Relaxed crystal structures

LaAg3Se3 (R-3), relaxed in r2SCAN+rVV10:
{"group": "R-3", "cell": {"a": 7.509, "c": 21.14}, "sites": [["Ag", "18f", 0.0031, 0.35, 0.3731], ["La", "6c", 0, 0, 0.1665], ["Se", "18f", -0.0068, 0.3336, 0.91]]}

Na3LaO3 (R-3), relaxed in r2SCAN+rVV10:
{"group": "R-3", "cell": {"a": 6.591, "c": 17.247}, "sites": [["Na", "18f", -0.0219, 0.2634, 0.3822], ["La", "6c", 0, 0, 0.1696], ["O", "18f", 0.0576, 0.3456, 0.9135]]}

Li3InO3 (R-3), relaxed in r2SCAN+rVV10:
{"group": "R-3", "cell": {"a": 5.604, "c": 15.365}, "sites": [["Li", "18f", -0.0171, 0.2781, 0.3798], ["In", "6c", 0, 0, 0.1673], ["O", "18f", 0.0409, 0.339, 0.9185]]}

Li3GaO3 (R-3), relaxed in r2SCAN+rVV10:
{"group": "R-3", "cell": {"a": 5.357, "c": 14.51}, "sites": [["Li", "18f", -0.0167, 0.2745, 0.3843], ["Ga", "6c", 0, 0, 0.1687], ["O", "18f", 0.0481, 0.3406, 0.9125]]}

Li3ScO3 (R-3), relaxed in r2SCAN+rVV10:
{"group": "R-3", "cell": {"a": 5.514, "c": 15.109}, "sites": [["Li", "18f", -0.0186, 0.276, 0.3796], ["Sc", "6c", 0, 0, 0.1691], ["O", "18f", 0.0447, 0.3391, 0.9157]]}

Li3BiO3 (R-3), relaxed in r2SCAN+rVV10:
{"group": "R-3", "cell": {"a": 5.73, "c": 19.158}, "sites": [["Li", "18f", -0.0424, 0.2682, 0.3729], ["Bi", "6c", 0, 0, 0.2067], ["O", "18f", 0.0453, 0.3655, 0.9369]]}

Li3InO3 (P1), relaxed in r2SCAN+rVV10:
{"group": "P1", "cell": {"a": 6.137, "b": 6.029, "c": 6.066, "alpha": 53.94, "beta": 53.75, "gamma": 54.27}, "sites": [["Li", "1a", 0.5, 0.5, 0.5], ["Li", "1a", 0.704, 0.0606, 0.3834], ["Li", "1a", 0.0865, 0.3593, 0.7121], ["Li", "1a", 0.6211, 0.3512, 0.9489], ["Li", "1a", 0.3239, 0.9041, 0.6921], ["Li", "1a", 0.9906, 0.623, 0.3028], ["In", "1a", 0.1877, 0.1418, 0.1909], ["In", "1a", 0.8333, 0.8255, 0.8617], ["O", "1a", 0.9566, 0.2228, 0.606], ["O", "1a", 0.2429, 0.5633, 0.94], ["O", "1a", 0.5933, 0.9148, 0.2645], ["O", "1a", 0.0711, 0.7581, 0.4524], ["O", "1a", 0.7936, 0.3986, 0.0948], ["O", "1a", 0.4437, 0.0876, 0.7619]]}

Li3ScO3 (P1), relaxed in r2SCAN+rVV10:
{"group": "P1", "cell": {"a": 6.045, "b": 5.945, "c": 5.989, "alpha": 53.59, "beta": 53.55, "gamma": 54}, "sites": [["Li", "1a", 0.5, 0.5, 0.5], ["Li", "1a", 0.6948, 0.066, 0.3751], ["Li", "1a", 0.0833, 0.3614, 0.6978], ["Li", "1a", 0.6168, 0.3498, 0.9412], ["Li", "1a", 0.3178, 0.9064, 0.6827], ["Li", "1a", 0.9825, 0.6314, 0.2922], ["Sc", "1a", 0.1809, 0.1465, 0.1809], ["Sc", "1a", 0.8293, 0.8238, 0.8511], ["O", "1a", 0.9508, 0.2211, 0.591], ["O", "1a", 0.2306, 0.5642, 0.9323], ["O", "1a", 0.5861, 0.9213, 0.2461], ["O", "1a", 0.0593, 0.7698, 0.4465], ["O", "1a", 0.7979, 0.4022, 0.0801], ["O", "1a", 0.4389, 0.0836, 0.764]]}

Li3InO3 (R-3c), relaxed in r2SCAN+rVV10:
{"group": "R-3c", "cell": {"a": 5.974, "c": 14.934}, "sites": [["Li", "18d", 0.5, 0, 0], ["In", "6b", 0, 0, 0], ["O", "18e", 0.4414, 0, 0.25]]}
